Relaxed crystal structures

LiCa4Sb3O (I4/mcm), relaxed in r2SCAN+rVV10:
{"group": "I4/mcm", "cell": {"a": 7.733, "c": 15.186}, "sites": [["Li", "4c", 0, 0, 0], ["Ca", "16l", 0.1551, 0.6551, 0.1554], ["Sb", "4a", 0, 0, 0.25], ["Sb", "8h", 0.3666, 0.8666, 0], ["O", "4b", 0, 0.5, 0.25]]}

LiCa4SbAs2O (I4/mcm), relaxed in r2SCAN+rVV10:
{"group": "I4/mcm", "cell": {"a": 7.54, "c": 14.481}, "sites": [["Li", "4c", 0, 0, 0], ["Ca", "16l", 0.1567, 0.6567, 0.1492], ["Sb", "4a", 0, 0, 0.25], ["As", "8h", 0.3788, 0.8788, 0], ["O", "4b", 0, 0.5, 0.25]]}

Ca9Sb2As4O2 (I4/m), relaxed in r2SCAN+rVV10:
{"group": "I4/m", "cell": {"a": 7.683, "c": 14.368}, "sites": [["Ca", "2a", 0, 0, 0], ["Ca", "16i", 0.1672, 0.6424, 0.1493], ["Sb", "4e", 0, 0, 0.2349], ["As", "8h", 0.3741, 0.8919, 0], ["O", "4d", 0, 0.5, 0.25]]}

Ca9Sb4As2O2 (I4/m), relaxed in r2SCAN+rVV10:
{"group": "I4/m", "cell": {"a": 7.616, "c": 15.073}, "sites": [["Ca", "2a", 0, 0, 0], ["Ca", "16i", 0.1663, 0.6534, 0.1575], ["As", "4e", 0, 0, 0.2325], ["Sb", "8h", 0.3849, 0.8483, 0], ["O", "4d", 0, 0.5, 0.25]]}

Ca9Sb6O2 (I4/m), relaxed in r2SCAN+rVV10:
{"group": "I4/m", "cell": {"a": 7.87, "c": 15.032}, "sites": [["Ca", "2a", 0, 0, 0], ["Ca", "16i", 0.1627, 0.6451, 0.1556], ["Sb", "4e", 0, 0, 0.235], ["Sb", "8h", 0.3756, 0.8633, 0], ["O", "4d", 0, 0.5, 0.25]]}

Ca9Sb2As4O2 (I4/m), relaxed in r2SCAN:
{"group": "I4/m", "cell": {"a": 7.728, "c": 14.42}, "sites": [["Ca", "2a", 0, 0, 0], ["Ca", "16i", 0.1663, 0.6416, 0.1494], ["Sb", "4e", 0, 0, 0.2353], ["As", "8h", 0.3739, 0.8932, 0], ["O", "4d", 0, 0.5, 0.25]]}
